Relaxed surfaces of Sc2W3O12 (Pbcn)

Miller indices refer to the conventional cell with roughly a = 13.3 Å, b = 9.6 Å, c = 9.7 Å. A slab's termination, or an adsorbate's site, needn't be the most stable one. Unless it was free, the lattice is the bulk crystal's, which may come from another functional.

A (100) slab (48 O, 8 Sc and 12 W atoms), relaxed in RPBE:
68
Lattice="9.7997 0 0 0 9.8734 0 0 0 28.4307" pbc="T T F"
O 3.15 0.356 7.459
O 6.65 5.293 7.459
O 3.538 2.973 8.644
O 6.262 7.91 8.644
O 5.715 0.889 8.733
O 4.085 5.825 8.733
W 3.911 1.192 8.764
W 5.888 6.129 8.764
Sc 2.587 4.623 9.392
Sc 7.213 9.56 9.392
O 8.552 1.308 9.545
O 0.812 3.399 9.526
O 1.248 6.244 9.545
O 8.987 8.336 9.526
O 3.234 0.571 10.328
O 6.566 5.508 10.328
W 9.532 2.419 10.562
W 0.268 7.356 10.562
O 3.056 4.476 11.368
O 6.744 9.413 11.368
O 8.441 3.495 11.493
O 1.358 8.432 11.493
O 0.745 1.477 11.707
O 9.055 6.414 11.707
Sc 2.437 0.239 12.208
Sc 7.363 5.176 12.208
O 5.606 4.019 12.715
O 4.193 8.956 12.715
W 3.837 3.793 12.85
W 5.963 8.73 12.85
O 3.434 2.052 12.946
O 6.366 6.989 12.946
O 8.124 4.671 14.149
O 1.676 9.608 14.149
O 3.224 4.671 14.281
O 6.576 9.608 14.281
O 8.333 2.052 15.484
O 1.466 6.989 15.484
W 8.736 3.793 15.581
W 1.063 8.73 15.581
O 0.706 4.019 15.716
O 9.093 8.956 15.716
Sc 7.336 0.239 16.223
Sc 2.463 5.176 16.223
O 5.644 1.477 16.723
O 4.155 6.414 16.723
O 3.541 3.495 16.938
O 6.258 8.432 16.938
O 7.956 4.476 17.063
O 1.844 9.413 17.063
W 4.632 2.419 17.869
W 5.168 7.356 17.869
O 8.133 0.571 18.103
O 1.666 5.508 18.103
O 3.652 1.308 18.885
O 5.712 3.399 18.905
O 6.147 6.244 18.885
O 4.088 8.336 18.905
Sc 7.486 4.623 19.039
Sc 2.313 9.56 19.039
O 0.815 0.889 19.698
W 8.811 1.192 19.667
O 8.985 5.825 19.698
W 0.989 6.129 19.667
O 8.437 2.973 19.787
O 1.362 7.91 19.787
O 8.05 0.356 20.972
O 1.75 5.293 20.972

A (100) slab with H added as an adsorbate (1 H, 48 O, 8 Sc and 12 W atoms, net moment 1 μB), relaxed in RPBE with the first 50 atoms held:
69
Lattice="9.7997 0 0 0 9.8734 0 0 0 28.4307" pbc="T T F"
O 3.15 0.356 6.209
O 6.65 5.293 6.209
O 3.538 2.973 7.394
O 6.262 7.91 7.394
O 5.715 0.889 7.483
W 3.911 1.192 7.514
O 4.085 5.825 7.483
W 5.888 6.129 7.514
Sc 2.587 4.623 8.142
Sc 7.213 9.56 8.142
O 8.552 1.308 8.295
O 0.812 3.399 8.276
O 1.248 6.244 8.295
O 8.987 8.336 8.276
O 3.234 0.571 9.078
O 6.566 5.508 9.078
W 9.532 2.419 9.312
W 0.268 7.356 9.312
O 3.056 4.476 10.118
O 6.744 9.413 10.118
O 8.441 3.495 10.243
O 1.358 8.432 10.243
O 0.745 1.477 10.457
O 9.055 6.414 10.457
Sc 2.437 0.239 10.958
Sc 7.363 5.176 10.958
O 5.606 4.019 11.465
O 4.193 8.956 11.465
W 3.837 3.793 11.6
W 5.963 8.73 11.6
O 3.434 2.052 11.696
O 6.366 6.989 11.696
O 8.124 4.671 12.899
O 1.676 9.608 12.899
O 3.224 4.671 13.031
O 6.576 9.608 13.031
O 8.333 2.052 14.234
O 1.466 6.989 14.234
W 8.736 3.793 14.331
W 1.063 8.73 14.331
O 0.706 4.019 14.466
O 9.093 8.956 14.466
Sc 7.336 0.239 14.973
Sc 2.463 5.176 14.973
O 5.644 1.477 15.473
O 4.155 6.414 15.473
O 3.541 3.495 15.688
O 6.258 8.432 15.688
O 7.956 4.476 15.813
O 1.844 9.413 15.813
W 4.623 2.412 16.615
W 5.161 7.357 16.615
O 8.143 0.576 16.866
O 1.719 5.507 16.88
O 3.625 1.313 17.63
O 6.131 6.24 17.637
O 5.699 3.385 17.67
O 4.078 8.334 17.658
Sc 7.453 4.615 17.773
Sc 2.303 9.535 17.782
W 8.81 1.197 18.43
O 8.947 5.841 18.447
W 0.949 6.096 18.406
O 0.813 0.888 18.502
O 8.468 2.988 18.547
O 1.329 7.873 18.504
O 8.026 0.383 19.739
H 1.593 3.996 19.671
O 1.673 4.967 19.761

A (100) slab with H added as an adsorbate (1 H, 48 O, 8 Sc and 12 W atoms, net moment 1 μB), relaxed in RPBE with the first 50 atoms held:
69
Lattice="9.7997 0 0 0 9.8734 0 0 0 28.4307" pbc="T T F"
O 3.15 0.356 6.209
O 6.65 5.293 6.209
O 3.538 2.973 7.394
O 6.262 7.91 7.394
O 5.715 0.889 7.483
W 3.911 1.192 7.514
O 4.085 5.825 7.483
W 5.888 6.129 7.514
Sc 2.587 4.623 8.142
Sc 7.213 9.56 8.142
O 8.552 1.308 8.295
O 0.812 3.399 8.276
O 1.248 6.244 8.295
O 8.987 8.336 8.276
O 3.234 0.571 9.078
O 6.566 5.508 9.078
W 9.532 2.419 9.312
W 0.268 7.356 9.312
O 3.056 4.476 10.118
O 6.744 9.413 10.118
O 8.441 3.495 10.243
O 1.358 8.432 10.243
O 0.745 1.477 10.457
O 9.055 6.414 10.457
Sc 2.437 0.239 10.958
Sc 7.363 5.176 10.958
O 5.606 4.019 11.465
O 4.193 8.956 11.465
W 3.837 3.793 11.6
W 5.963 8.73 11.6
O 3.434 2.052 11.696
O 6.366 6.989 11.696
O 8.124 4.671 12.899
O 1.676 9.608 12.899
O 3.224 4.671 13.031
O 6.576 9.608 13.031
O 8.333 2.052 14.234
O 1.466 6.989 14.234
W 8.736 3.793 14.331
W 1.063 8.73 14.331
O 0.706 4.019 14.466
O 9.093 8.956 14.466
Sc 7.336 0.239 14.973
Sc 2.463 5.176 14.973
O 5.644 1.477 15.473
O 4.155 6.414 15.473
O 3.541 3.495 15.688
O 6.258 8.432 15.688
O 7.956 4.476 15.813
O 1.844 9.413 15.813
W 4.63 2.419 16.617
W 5.173 7.351 16.618
O 8.139 0.55 16.861
O 1.677 5.521 16.893
O 3.65 1.319 17.644
O 6.157 6.239 17.637
O 5.7 3.401 17.666
O 4.106 8.34 17.66
Sc 7.47 4.593 17.776
Sc 2.329 9.562 17.776
W 8.808 1.16 18.431
W 0.974 6.138 18.441
O 0.816 0.888 18.47
O 9 5.744 18.463
O 1.407 7.905 18.527
O 8.409 2.934 18.566
O 8.062 0.305 19.739
O 1.674 5.458 20.084
H 1.453 5.924 20.916

A (100) slab with F added as an adsorbate (1 F, 48 O, 8 Sc and 12 W atoms, net moment 1 μB), relaxed in r2SCAN with the first 50 atoms held:
69
Lattice="9.6213 0 0 0 9.7176 0 0 0 27.9754" pbc="T T F"
O 7.899 4.569 6.17
O 1.723 9.428 6.17
O 8.302 1.912 7.173
O 1.319 6.77 7.173
W 8.668 3.664 7.396
O 0.831 3.95 7.352
W 0.953 8.523 7.396
O 8.79 8.809 7.352
Sc 7.344 0.329 7.978
Sc 2.277 5.188 7.978
O 5.632 1.552 8.097
O 3.989 6.411 8.097
O 3.6 3.612 8.252
O 6.021 8.47 8.252
O 8.025 4.188 8.989
O 1.597 9.047 8.989
W 4.57 2.456 9.189
W 5.051 7.315 9.189
O 7.859 0.573 9.907
O 1.763 5.432 9.907
O 3.501 1.336 10.053
O 6.12 6.195 10.053
O 5.577 3.321 10.37
O 4.044 8.18 10.37
Sc 7.208 4.585 10.822
Sc 2.413 9.444 10.822
O 0.756 0.955 11.285
O 8.865 5.814 11.285
W 8.625 1.171 11.409
W 0.996 6.03 11.409
O 8.235 2.888 11.608
O 1.386 7.747 11.608
O 3.2 0.23 12.703
O 6.421 5.089 12.703
O 8.01 0.23 12.772
O 1.611 5.089 12.772
O 3.424 2.888 13.867
O 6.197 7.747 13.867
W 3.814 1.171 14.066
W 5.807 6.03 14.066
O 5.567 0.955 14.19
O 4.055 5.814 14.19
Sc 2.398 4.585 14.654
Sc 7.224 9.444 14.654
O 0.766 3.321 15.105
O 8.855 8.18 15.105
O 8.312 1.336 15.423
O 1.309 6.195 15.423
O 3.048 0.573 15.568
O 6.573 5.432 15.568
W 9.38 2.458 16.289
W 0.261 7.332 16.286
O 6.288 8.904 16.411
O 3.227 4.205 16.481
O 8.412 3.625 17.216
O 1.259 8.479 17.21
O 0.841 1.569 17.373
O 8.837 6.42 17.386
Sc 2.555 0.359 17.495
Sc 7.116 5.21 17.485
W 3.856 3.705 18.085
O 4.095 8.904 18.074
O 7.226 0.212 18.244
O 5.633 4.045 18.159
W 5.864 8.613 18.162
O 3.511 1.948 18.304
O 6.225 6.869 18.273
O 3.042 4.599 19.291
F 5.978 8.948 20.016

A (100) slab with F added as an adsorbate (1 F, 48 O, 8 Sc and 12 W atoms, net moment 1 μB), relaxed in r2SCAN with the first 50 atoms held:
69
Lattice="9.6213 0 0 0 9.7176 0 0 0 27.9754" pbc="T T F"
O 7.899 4.569 6.17
O 1.723 9.428 6.17
O 8.302 1.912 7.173
O 1.319 6.77 7.173
W 8.668 3.664 7.396
O 0.831 3.95 7.352
W 0.953 8.523 7.396
O 8.79 8.809 7.352
Sc 7.344 0.329 7.978
Sc 2.277 5.188 7.978
O 5.632 1.552 8.097
O 3.989 6.411 8.097
O 3.6 3.612 8.252
O 6.021 8.47 8.252
O 8.025 4.188 8.989
O 1.597 9.047 8.989
W 4.57 2.456 9.189
W 5.051 7.315 9.189
O 7.859 0.573 9.907
O 1.763 5.432 9.907
O 3.501 1.336 10.053
O 6.12 6.195 10.053
O 5.577 3.321 10.37
O 4.044 8.18 10.37
Sc 7.208 4.585 10.822
Sc 2.413 9.444 10.822
O 0.756 0.955 11.285
O 8.865 5.814 11.285
W 8.625 1.171 11.409
W 0.996 6.03 11.409
O 8.235 2.888 11.608
O 1.386 7.747 11.608
O 3.2 0.23 12.703
O 6.421 5.089 12.703
O 8.01 0.23 12.772
O 1.611 5.089 12.772
O 3.424 2.888 13.867
O 6.197 7.747 13.867
W 3.814 1.171 14.066
W 5.807 6.03 14.066
O 5.567 0.955 14.19
O 4.055 5.814 14.19
Sc 2.398 4.585 14.654
Sc 7.224 9.444 14.654
O 0.766 3.321 15.105
O 8.855 8.18 15.105
O 8.312 1.336 15.423
O 1.309 6.195 15.423
O 3.048 0.573 15.568
O 6.573 5.432 15.568
W 9.379 2.455 16.277
W 0.244 7.322 16.282
O 3.119 4.199 16.539
O 6.381 9.121 16.514
O 8.406 3.597 17.187
O 1.227 8.474 17.221
O 0.798 1.552 17.398
O 8.786 6.464 17.372
Sc 2.467 0.357 17.487
Sc 7.191 5.147 17.776
O 5.588 3.816 18.015
W 3.816 3.665 18.098
O 5.871 6.746 18.118
W 5.706 8.52 18.058
O 3.968 8.93 18.188
O 3.38 1.951 18.374
O 3.21 4.673 19.381
O 6.603 9.207 19.379
F 7.54 5.078 19.593

A (100) slab (48 O, 8 Sc and 12 W atoms), relaxed in HSE06+D4 with the first 50 atoms held:
68
Lattice="9.6213 0 0 0 9.7176 0 0 0 27.9754" pbc="T T F"
O 7.899 4.569 6.17
O 1.723 9.428 6.17
O 8.302 1.912 7.173
O 1.319 6.77 7.173
W 8.668 3.664 7.396
O 0.831 3.95 7.352
W 0.953 8.523 7.396
O 8.79 8.809 7.352
Sc 7.344 0.329 7.978
Sc 2.277 5.188 7.978
O 5.632 1.552 8.097
O 3.989 6.411 8.097
O 3.6 3.612 8.252
O 6.021 8.47 8.252
O 8.025 4.188 8.989
O 1.597 9.047 8.989
W 4.57 2.456 9.189
W 5.051 7.315 9.189
O 7.859 0.573 9.907
O 1.763 5.432 9.907
O 3.501 1.336 10.053
O 6.12 6.195 10.053
O 5.577 3.321 10.37
O 4.044 8.18 10.37
Sc 7.208 4.585 10.822
Sc 2.413 9.444 10.822
O 0.756 0.955 11.285
O 8.865 5.814 11.285
W 8.625 1.171 11.409
W 0.996 6.03 11.409
O 8.235 2.888 11.608
O 1.386 7.747 11.608
O 3.2 0.23 12.703
O 6.421 5.089 12.703
O 8.01 0.23 12.772
O 1.611 5.089 12.772
O 3.424 2.888 13.867
O 6.197 7.747 13.867
W 3.814 1.171 14.066
W 5.807 6.03 14.066
O 5.567 0.955 14.19
O 4.055 5.814 14.19
Sc 2.398 4.585 14.654
Sc 7.224 9.444 14.654
O 0.766 3.321 15.105
O 8.855 8.18 15.105
O 8.312 1.336 15.423
O 1.309 6.195 15.423
O 3.048 0.573 15.568
O 6.573 5.432 15.568
W 9.379 2.455 16.273
W 0.242 7.314 16.273
O 3.219 4.188 16.471
O 6.402 9.047 16.471
O 8.415 3.609 17.205
O 1.206 8.467 17.205
O 0.817 1.547 17.352
O 8.804 6.406 17.352
Sc 2.527 0.326 17.484
Sc 7.094 5.184 17.484
W 3.862 3.661 18.053
O 5.639 3.952 18.09
W 5.76 8.519 18.053
O 3.982 8.81 18.09
O 3.489 1.915 18.262
O 6.132 6.774 18.262
O 3.093 4.56 19.274
O 6.528 9.418 19.274

A (100) slab with F added as an adsorbate (1 F, 48 O, 8 Sc and 12 W atoms, net moment 1 μB), relaxed in HSE06+D4 with the first 50 atoms held:
69
Lattice="9.6213 0 0 0 9.7176 0 0 0 27.9754" pbc="T T F"
O 7.899 4.569 6.17
O 1.723 9.428 6.17
O 8.302 1.912 7.173
O 1.319 6.77 7.173
W 8.668 3.664 7.396
O 0.831 3.95 7.352
W 0.953 8.523 7.396
O 8.79 8.809 7.352
Sc 7.344 0.329 7.978
Sc 2.277 5.188 7.978
O 5.632 1.552 8.097
O 3.989 6.411 8.097
O 3.6 3.612 8.252
O 6.021 8.47 8.252
O 8.025 4.188 8.989
O 1.597 9.047 8.989
W 4.57 2.456 9.189
W 5.051 7.315 9.189
O 7.859 0.573 9.907
O 1.763 5.432 9.907
O 3.501 1.336 10.053
O 6.12 6.195 10.053
O 5.577 3.321 10.37
O 4.044 8.18 10.37
Sc 7.208 4.585 10.822
Sc 2.413 9.444 10.822
O 0.756 0.955 11.285
O 8.865 5.814 11.285
W 8.625 1.171 11.409
W 0.996 6.03 11.409
O 8.235 2.888 11.608
O 1.386 7.747 11.608
O 3.2 0.23 12.703
O 6.421 5.089 12.703
O 8.01 0.23 12.772
O 1.611 5.089 12.772
O 3.424 2.888 13.867
O 6.197 7.747 13.867
W 3.814 1.171 14.066
W 5.807 6.03 14.066
O 5.567 0.955 14.19
O 4.055 5.814 14.19
Sc 2.398 4.585 14.654
Sc 7.224 9.444 14.654
O 0.766 3.321 15.105
O 8.855 8.18 15.105
O 8.312 1.336 15.423
O 1.309 6.195 15.423
O 3.048 0.573 15.568
O 6.573 5.432 15.568
W 9.378 2.457 16.275
W 0.261 7.33 16.272
O 6.293 8.925 16.408
O 3.23 4.205 16.468
O 8.416 3.622 17.197
O 1.251 8.476 17.192
O 0.834 1.564 17.348
O 8.839 6.416 17.361
Sc 2.545 0.356 17.48
Sc 7.121 5.203 17.47
O 4.09 8.898 18.036
W 3.862 3.699 18.059
O 5.632 4.04 18.123
W 5.849 8.606 18.13
O 6.217 6.871 18.219
O 7.199 0.215 18.274
O 3.512 1.947 18.26
O 3.054 4.583 19.263
F 5.947 8.904 19.989
